Relaxed crystal structures

Sc5Se4 (R-3m), relaxed in PBEsol:
{"group": "R-3m", "cell": {"a": 3.653, "c": 48.206}, "sites": [["Sc", "3a", 0, 0, 0], ["Sc", "6c", 0, 0, 0.07], ["Sc", "6c", 0, 0, 0.1411], ["Se", "6c", 0, 0, 0.2984], ["Se", "6c", 0, 0, 0.4381]]}
